Relaxed structures: I4/m Ti4O5(101) on P63/mmc Ru(10-11)

2 cells of Ti4O5(101) on 4 of Ru(10-11), with [11-1] along [2-1-1-3]; the film is strained by +4.5% and −2.1% in the plane and −1.1% along its normal. The learned potential PET-MAD placed the film on the substrate, for up to three pairs of terminations. DFT then relaxed up to 6 Å on each side of the interface, with the rest of the substrate held and the rest of the film rigid, and the same atoms of each slab alone.

The interface (40 O, 48 Ru and 32 Ti atoms), relaxed in r2SCAN+rVV10:
120
Lattice="1.3496 4.8653 0 -9.4471 4.8653 0 0 0 38.4" pbc="T T F"
Ru -8.099 4.692 6.543
Ru -5.4 4.692 6.543
Ru -2.7 4.692 6.543
Ru -0.001 4.692 6.543
Ru -4.049 2.472 6.827
Ru -1.35 2.472 6.827
Ru -8.098 7.337 6.827
Ru -5.398 7.337 6.827
Ru -0.002 0.918 8.499
Ru -6.75 5.783 8.499
Ru -4.051 5.783 8.499
Ru -1.352 5.783 8.499
Ru -5.399 3.544 8.803
Ru -2.7 3.544 8.803
Ru 0 3.544 8.803
Ru -6.748 8.409 8.803
Ru -1.35 2.057 10.552
Ru -8.098 6.922 10.552
Ru -5.399 6.922 10.552
Ru -2.7 6.922 10.552
Ru -6.748 4.677 10.889
Ru -4.049 4.677 10.889
Ru -1.35 4.677 10.889
Ru -8.098 9.542 10.889
Ru -5.394 3.188 12.607
Ru -2.698 3.186 12.599
Ru 0.002 3.189 12.6
Ru -6.748 8.044 12.592
Ru -1.344 0.947 12.928
Ru -8.094 5.797 12.926
Ru -5.397 5.801 12.928
Ru -2.692 5.808 12.92
Ru -6.749 4.325 14.646
Ru -4.018 4.328 14.604
Ru -1.354 4.324 14.582
Ru -8.113 9.181 14.636
Ru -2.697 2.025 15.007
Ru 0.014 2.033 14.982
Ru -4.03 6.933 15.018
Ru -6.741 6.953 14.993
Ru -5.394 5.441 16.604
Ru -8.135 5.402 16.712
Ru 0.053 5.423 16.717
Ru -1.346 3.232 16.892
Ru -2.737 5.407 16.867
Ru -4.031 3.163 17.012
Ru -8.075 8.009 17.021
Ru -5.374 8.074 17.017
Ti -6.629 6.232 18.615
Ti -0.072 1.956 18.785
Ti -4.719 4.459 18.971
Ti -2.76 6.5 19.064
Ti -1.98 3.763 19.165
Ti -7.466 8.931 19.204
O -6.717 4.325 19.361
O -2.087 1.821 19.453
O -4.761 6.317 19.724
O -0.071 3.785 19.863
O -9.005 5.718 20.441
O -4.196 3.247 20.465
Ti -4.908 7.946 20.84
Ti -0.179 5.482 20.869
O -2.22 5.253 21.094
O -6.95 7.764 21.104
O -1.782 2.321 21.945
O -6.501 4.782 21.926
Ti -3.859 2.243 22.139
Ti -8.583 4.692 22.107
O 0.175 4.449 22.619
O -4.567 6.876 22.597
Ti -6.69 6.603 22.715
Ti -1.965 4.117 22.762
O -3.924 3.977 23.183
O -8.637 6.42 23.18
Ti -1.145 1.438 23.683
Ti -5.881 3.864 23.679
O -1.914 5.95 23.812
O -6.633 8.388 23.821
Ti 0.73 3.26 24.222
Ti -3.993 5.693 24.222
O -1.349 3.309 24.557
O -6.073 5.742 24.557
O 0.675 5.065 25.293
O -4.049 7.498 25.293
Ti -1.408 5.113 25.627
Ti -6.132 7.546 25.627
O -3.495 4.843 26.046
O -8.218 7.275 26.046
Ti -0.912 2.077 26.166
Ti -5.635 4.51 26.166
O -2.897 1.935 26.664
O -7.621 4.368 26.664
Ti -3.537 6.676 27.157
Ti -8.26 9.109 27.157
O -0.939 3.91 27.25
O -5.663 6.343 27.25
Ti -3.036 3.652 27.648
Ti -7.759 6.084 27.648
O -0.378 1.258 28.015
O -5.101 3.691 28.015
O -3.057 5.436 28.76
O -7.781 7.869 28.76
Ti -0.4 3.073 29.084
Ti -5.123 5.506 29.084
O -2.504 2.83 29.423
O -7.228 5.263 29.423
Ti -4.633 2.444 29.641
Ti -9.357 4.877 29.641
O -0.557 4.801 30.154
O -5.28 7.234 30.154
O 0.09 1.845 30.712
O -4.633 4.277 30.712
Ti -2.655 4.564 30.697
Ti -7.379 6.996 30.697
Ti -1.925 1.813 30.958
Ti -6.648 4.246 30.958
O -2.532 6.283 31.287
O -7.255 8.716 31.287
O -2.113 3.36 31.94
O -6.836 5.793 31.94

The strained slab of I4/m Ti4O5(101) alone (40 O and 32 Ti atoms), relaxed in r2SCAN+rVV10:
72
Lattice="1.3496 4.8653 0 -9.4471 4.8653 0 0 0 26.88" pbc="T T F"
O -2.149 1.628 6.906
O -6.873 4.061 6.906
Ti -0.183 1.949 7.023
Ti -4.906 4.382 7.023
Ti -2.68 6.315 7.428
Ti -7.403 8.748 7.428
O -0.153 3.745 7.66
O -4.877 6.178 7.659
Ti -2.222 3.429 8.007
Ti -6.946 5.861 8.007
O -4.315 3.292 8.511
O -9.039 5.725 8.511
Ti -0.285 5.465 8.662
Ti -5.008 7.898 8.662
O -2.345 5.29 9.108
O -7.068 7.723 9.108
O -1.89 2.38 9.807
O -6.614 4.812 9.807
Ti -3.946 2.265 10.186
Ti -8.669 4.698 10.185
O 0.077 4.499 10.555
O -4.647 6.931 10.554
Ti -2.03 4.19 10.784
Ti -6.754 6.623 10.784
O -3.993 4.024 11.186
O -8.716 6.457 11.186
Ti -1.234 1.482 11.65
Ti -5.958 3.915 11.65
O -1.99 6.008 11.83
O -6.714 8.441 11.83
Ti 0.65 3.302 12.21
Ti -4.074 5.734 12.21
O -1.43 3.351 12.544
O -6.153 5.784 12.544
O 0.594 5.107 13.281
O -4.13 7.539 13.281
Ti -1.489 5.155 13.615
Ti -6.212 7.587 13.615
O -3.575 4.884 14.034
O -8.299 7.317 14.034
Ti -0.993 2.119 14.154
Ti -5.716 4.551 14.154
O -2.978 1.977 14.651
O -7.701 4.409 14.651
Ti 1.106 4.285 15.145
Ti -3.618 6.718 15.145
O -1.02 3.952 15.238
O -5.744 6.384 15.238
Ti -3.116 3.693 15.635
Ti -7.84 6.126 15.635
O -0.458 1.3 16.003
O -5.182 3.733 16.003
O -3.138 5.478 16.748
O -7.862 7.911 16.748
Ti -0.48 3.115 17.072
Ti -5.204 5.548 17.072
O -2.585 2.872 17.411
O -7.308 5.305 17.411
Ti 0.01 0.053 17.629
Ti -4.714 2.486 17.629
O -0.637 4.843 18.142
O -5.361 7.276 18.142
O 0.01 1.886 18.7
O -4.714 4.319 18.7
Ti -2.736 4.605 18.685
Ti -7.46 7.038 18.685
Ti -2.005 1.855 18.945
Ti -6.729 4.288 18.945
O -2.613 6.325 19.275
O -7.336 8.758 19.275
O -2.193 3.402 19.927
O -6.917 5.834 19.927

The interface (40 O, 48 Ru and 32 Ti atoms), relaxed in r2SCAN+rVV10:
120
Lattice="1.3496 4.8653 0 -9.4471 4.8653 0 0 0 38.4" pbc="T T F"
Ru -8.099 4.692 6.615
Ru -5.4 4.692 6.615
Ru -2.7 4.692 6.615
Ru -0.001 4.692 6.615
Ru -4.049 2.472 6.899
Ru -1.35 2.472 6.899
Ru -8.098 7.337 6.899
Ru -5.398 7.337 6.899
Ru -0.002 0.918 8.571
Ru -6.75 5.783 8.571
Ru -4.051 5.783 8.571
Ru -1.352 5.783 8.571
Ru -5.399 3.544 8.875
Ru -2.7 3.544 8.875
Ru 0 3.544 8.875
Ru -6.748 8.409 8.875
Ru -1.35 2.057 10.625
Ru -8.098 6.922 10.625
Ru -5.399 6.922 10.625
Ru -2.7 6.922 10.625
Ru -6.748 4.677 10.961
Ru -4.049 4.677 10.961
Ru -1.35 4.677 10.961
Ru -8.098 9.542 10.961
Ru -5.403 3.179 12.651
Ru -2.694 3.193 12.652
Ru 0.007 3.181 12.663
Ru -6.745 8.047 12.67
Ru -1.334 0.939 12.998
Ru -8.105 5.804 13.002
Ru -5.4 5.797 12.988
Ru -2.69 5.797 13.005
Ru -4.054 4.299 14.677
Ru -1.315 4.341 14.699
Ru -6.769 4.33 14.755
Ru -8.1 9.167 14.755
Ru -4.044 6.942 15.019
Ru -0.01 2.033 15.065
Ru -2.669 2.062 15.057
Ru -6.752 6.931 15.086
Ru -2.706 5.428 16.644
Ru -5.394 5.426 16.738
Ru -8.079 5.378 16.77
Ru 0.024 5.376 16.831
Ru -4.023 3.188 16.962
Ru -8.127 8.007 17.043
Ru -1.392 3.18 17.126
Ru -5.335 8.025 17.072
Ti -2.048 5.248 18.866
O -0.03 5.33 19.011
Ti -5.648 4.814 19.057
Ti -6.759 7.753 19.06
O -4.713 7.855 19.122
Ti -1.222 2.335 19.28
O -3.817 4.867 19.704
O -8.685 7.337 19.681
O -3.318 2.046 20.033
O -8.271 4.491 20.21
O -6.127 6.226 20.528
Ti -3.907 6.733 20.636
O -1.382 3.803 20.729
Ti 0.572 4.26 20.665
Ti -3.411 3.601 21.206
Ti -8.061 6.118 21.197
O -0.715 1.202 21.567
O -5.47 3.68 21.576
O -3.595 5.463 22.291
O -8.253 7.872 22.279
Ti -5.724 5.38 22.496
Ti -0.916 2.969 22.587
O -3.004 2.762 23.024
O -7.751 5.172 23.014
Ti -3.777 7.319 23.149
Ti 0.915 4.857 23.172
O -1.04 4.707 23.61
O -5.722 7.118 23.57
Ti -3.001 4.589 24.118
Ti -7.682 7.021 24.098
O -0.384 1.819 24.231
O -5.107 4.252 24.231
Ti -2.465 1.544 24.65
Ti -7.189 3.976 24.65
O -3.195 6.458 24.984
O -7.918 8.891 24.984
O -2.521 3.349 25.721
O -7.244 5.781 25.721
Ti 0.12 0.964 26.055
Ti -4.603 3.397 26.055
O -0.617 5.559 26.474
O -5.34 7.991 26.474
Ti -2.757 5.226 26.594
Ti -7.481 7.658 26.594
O -0.02 2.663 27.062
O -4.744 5.096 27.062
Ti -2.001 2.548 27.562
Ti -6.725 4.981 27.562
O -4.134 2.183 27.689
O -8.858 4.616 27.689
Ti -0.173 4.359 28.082
Ti -4.896 6.791 28.082
O -2.234 4.397 28.456
O -6.958 6.83 28.456
O -1.51 1.335 29.094
O -6.234 3.768 29.094
Ti -2.237 6.197 29.545
Ti -6.961 8.63 29.545
O 0.352 3.547 29.88
O -4.371 5.979 29.88
Ti -1.772 3.158 30.134
Ti -6.495 5.59 30.134
O -3.846 3.042 30.587
O -8.57 5.475 30.587
Ti 0.019 5.452 30.889
Ti -4.705 7.884 30.889
Ti -3.819 4.779 31.272
O -1.861 5.012 31.269
Ti -8.542 7.212 31.272
O -6.584 7.444 31.269
O -0.942 2.173 31.862
O -5.665 4.606 31.862

The strained slab of I4/m Ti4O5(101) alone (40 O and 32 Ti atoms), relaxed in r2SCAN+rVV10:
72
Lattice="1.3496 4.8653 0 -9.4471 4.8653 0 0 0 26.88" pbc="T T F"
O -0.079 5.139 6.953
O -4.801 7.574 6.953
O -3.96 4.739 7.533
Ti -1.988 4.915 7.514
O -8.682 7.17 7.533
Ti -6.709 7.345 7.512
Ti -1.137 1.904 7.877
Ti -5.862 4.341 7.875
O -3.29 1.866 8.175
O -8.014 4.296 8.176
Ti 0.749 4.187 8.559
Ti -3.975 6.619 8.56
O -1.407 3.807 8.967
O -6.132 6.241 8.969
Ti -3.55 3.551 9.231
Ti -8.274 5.982 9.231
O -0.896 1.101 9.689
O -5.619 3.536 9.687
O -3.664 5.384 10.287
O -8.39 7.817 10.286
Ti -1.009 2.921 10.735
Ti -5.731 5.355 10.734
O -3.071 2.694 11.098
O -7.794 5.128 11.098
Ti 0.9 4.784 11.265
Ti -3.824 7.216 11.264
O -1.076 4.658 11.715
O -5.8 7.091 11.715
Ti -3.058 4.531 12.167
Ti -7.782 6.964 12.167
O -0.441 1.766 12.319
O -5.164 4.199 12.319
Ti -2.522 1.49 12.738
Ti -7.245 3.923 12.738
O -3.251 6.405 13.072
O -7.975 8.837 13.072
O -2.577 3.295 13.808
O -7.301 5.728 13.808
Ti 0.064 0.911 14.142
Ti -4.66 3.343 14.142
O -0.673 5.505 14.561
O -5.397 7.938 14.561
Ti -2.814 5.172 14.681
Ti -7.538 7.605 14.681
O -0.077 2.609 15.149
O -4.801 5.042 15.149
Ti -2.058 2.495 15.65
Ti -6.782 4.927 15.65
O -2.842 6.995 15.776
O -7.565 9.427 15.776
Ti -0.229 4.305 16.169
Ti -4.953 6.738 16.169
O -2.291 4.344 16.544
O -7.014 6.777 16.544
O -1.567 1.282 17.181
O -6.291 3.715 17.181
Ti -2.294 6.144 17.632
Ti -7.018 8.576 17.632
O 0.296 3.493 17.967
O -4.428 5.926 17.967
Ti -1.828 3.104 18.221
Ti -6.552 5.537 18.221
O -3.903 2.989 18.674
O -8.627 5.422 18.674
Ti -0.038 5.398 18.976
Ti -4.761 7.831 18.976
Ti -3.876 4.726 19.36
O -1.917 4.958 19.357
Ti -8.599 7.158 19.36
O -6.641 7.391 19.357
O -0.999 2.12 19.949
O -5.722 4.553 19.949
